Relaxed point defects in TeSO4 (Cc)

Each is one defect in a periodic cell, named by the atoms that it adds and removes. Nearby atoms may have rearranged, and its site needn't be the most stable one. Unless it was free, the lattice is the bulk crystal's, which may come from another functional.

Sb in place of one Te atom (O40S10SbTe9, charge -1), loosely relaxed in r2SCAN:
60
Lattice="-0.6797 -6.1572 7.5817 -0.6797 6.1572 7.5817 -10.0407 0 3.7437" pbc="T T T"
O -0.985 0.606 1.406
O -2.103 -0.624 3.277
Te -2.225 1.342 3.74
O -4.906 -1.604 4.429
S -6.52 -1.562 4.728
O -3.002 3.129 4.94
O -3.237 0.592 5.158
O -8.117 1.139 5.315
Te -3.359 -1.408 5.657
O -2.301 -4.542 6.316
O -6.009 1.628 6.339
S -7.635 1.549 6.651
O -4.191 -3.105 6.78
O -7.968 3.032 6.839
O -4.369 -0.602 7.048
O -9.251 -1.156 7.125
O -1.561 -1.168 7.193
Te -4.459 1.391 7.54
O -7.17 -1.6 8.206
O -3.312 4.578 8.207
S -8.795 -1.553 8.486
S -4.925 4.607 8.5
S -1.115 -1.506 8.587
O -9.117 -3.03 8.676
O -5.215 3.123 8.731
O -1.475 -2.941 8.852
O -5.481 0.606 8.934
O -10.418 1.148 8.997
O -6.563 -4.993 9.067
O -2.677 1.164 9.073
Te -5.628 -1.371 9.423
Te -9.575 4.763 9.423
Te -1.744 4.872 9.389
O -4.463 -4.576 10.121
O -8.356 1.602 10.113
S -6.079 -4.607 10.422
S -9.959 1.523 10.373
S -2.211 1.549 10.444
O -6.379 -3.122 10.614
O -10.304 2.996 10.585
O -2.526 3.003 10.656
O -6.643 -0.598 10.821
O -10.566 5.541 10.803
O -3.817 -1.182 10.935
O -7.677 4.95 10.945
Sb -10.642 -4.686 11.263
Te -6.773 1.396 11.328
O -9.51 -1.631 12.009
O -1.742 -1.622 12.022
S -3.361 -1.559 12.31
O -7.516 3.115 12.54
O -7.824 0.59 12.689
O -5.028 1.209 12.768
Te -7.965 -1.414 13.185
O -10.613 1.604 13.867
S -4.522 1.564 14.156
O -8.952 -0.621 14.594
O -6.09 -1.206 14.714
Te -9.086 1.363 15.073
O -10.103 0.589 16.468

Sb in place of one Te atom (O40S10SbTe9, charge +1), loosely relaxed in r2SCAN:
60
Lattice="-0.6797 -6.1572 7.5817 -0.6797 6.1572 7.5817 -10.0407 0 3.7437" pbc="T T T"
O -0.872 0.565 1.473
O -2.163 -0.595 3.303
Te -2.277 1.402 3.757
O -4.933 -1.589 4.471
S -6.547 -1.546 4.657
O -2.982 3.111 4.987
O -3.24 0.627 5.194
Te -3.34 -1.36 5.641
S -7.797 1.544 6.212
O -6.265 1.541 6.159
O -3.855 -3.152 6.899
O -1.426 -1.123 7.01
O -4.321 -0.614 7.099
O -9.338 -1.296 7.196
Te -4.504 1.352 7.59
O -3.359 4.62 8.23
O -7.272 -1.62 8.327
S -0.95 -1.579 8.343
O -1.001 -3.13 8.354
S -4.968 4.639 8.521
S -8.88 -1.534 8.593
O -5.276 3.155 8.693
O -9.218 -3.008 8.919
O -5.585 0.61 8.931
O -2.757 1.26 8.901
O -6.593 -4.827 8.982
O -10.364 1.228 8.97
Te -5.69 -1.403 9.501
Te -9.512 4.646 9.472
Te -1.823 4.808 9.477
O -4.508 -4.559 10.12
O -8.312 1.547 10.152
S -6.126 -4.575 10.39
S -9.933 1.516 10.362
S -2.429 1.541 10.396
O -10.226 3.011 10.621
O -2.723 2.999 10.624
O -6.389 -3.096 10.689
O -7.613 4.857 10.804
O -3.78 -1.272 10.916
O -6.616 -0.576 10.931
O -10.411 5.438 10.956
Sb -10.563 -4.928 11.282
Te -6.745 1.428 11.367
O -9.444 -1.263 11.976
O -1.743 -1.569 12.127
O -8.778 -4.752 12.153
S -3.373 -1.565 12.328
O -7.544 3.149 12.529
O -7.691 0.687 12.847
O -4.793 1.272 12.796
Te -7.906 -1.232 13.31
O -2.64 1.499 13.789
O -8.878 -3.202 14.13
O -10.851 1.505 14.052
S -4.28 1.539 14.171
O -6.111 -1.124 14.724
O -8.97 -0.545 14.72
Te -9.235 1.464 15.271
O -10.079 0.652 16.787

Sb in place of one Te atom (O40S10SbTe9, atomic moments summing to 0.8 μB), loosely relaxed in r2SCAN:
60
Lattice="-0.6797 -6.1572 7.5817 -0.6797 6.1572 7.5817 -10.0407 0 3.7437" pbc="T T T"
O -0.962 0.58 1.453
O -2.126 -0.633 3.302
Te -2.234 1.363 3.748
O -4.918 -1.586 4.41
S -6.54 -1.55 4.686
O -2.974 3.124 4.956
O -8.143 1.208 5.141
O -3.245 0.607 5.166
Te -3.374 -1.393 5.62
O -2.234 -4.611 6.336
O -6.083 1.6 6.286
S -7.685 1.559 6.539
O -4.127 -3.115 6.809
O -8.008 3.026 6.78
O -4.379 -0.603 7.035
O -9.29 -1.211 7.106
O -1.521 -1.167 7.158
Te -4.498 1.389 7.521
O -7.23 -1.571 8.235
O -3.358 4.602 8.221
S -8.844 -1.537 8.496
S -1.02 -1.528 8.51
S -4.957 4.615 8.476
O -9.149 -3.016 8.738
O -5.271 3.142 8.708
O -1.279 -3.005 8.753
O -5.52 0.617 8.92
O -6.545 -4.909 8.999
O -10.423 1.221 8.985
O -2.689 1.179 9.031
Te -5.64 -1.382 9.424
Te -9.536 4.765 9.428
Te -1.777 4.815 9.446
O -4.475 -4.579 10.114
O -8.377 1.566 10.138
S -6.087 -4.587 10.387
S -2.257 1.535 10.43
S -9.982 1.555 10.378
O -6.372 -3.105 10.631
O -10.278 3.043 10.604
O -2.571 2.996 10.654
O -3.775 -1.255 10.882
O -6.602 -0.587 10.852
O -7.657 4.911 10.87
O -10.477 5.543 10.866
Sb -10.637 -4.771 11.32
Te -6.756 1.407 11.32
O -9.483 -1.467 12.007
O -1.736 -1.571 12.051
S -3.356 -1.56 12.292
O -7.52 3.137 12.533
O -4.923 1.286 12.705
O -7.713 0.628 12.763
Te -7.875 -1.34 13.234
O -10.667 1.565 13.911
S -4.483 1.565 14.13
O -6.068 -1.219 14.642
O -8.888 -0.592 14.643
Te -9.1 1.411 15.111
O -10.066 0.624 16.542
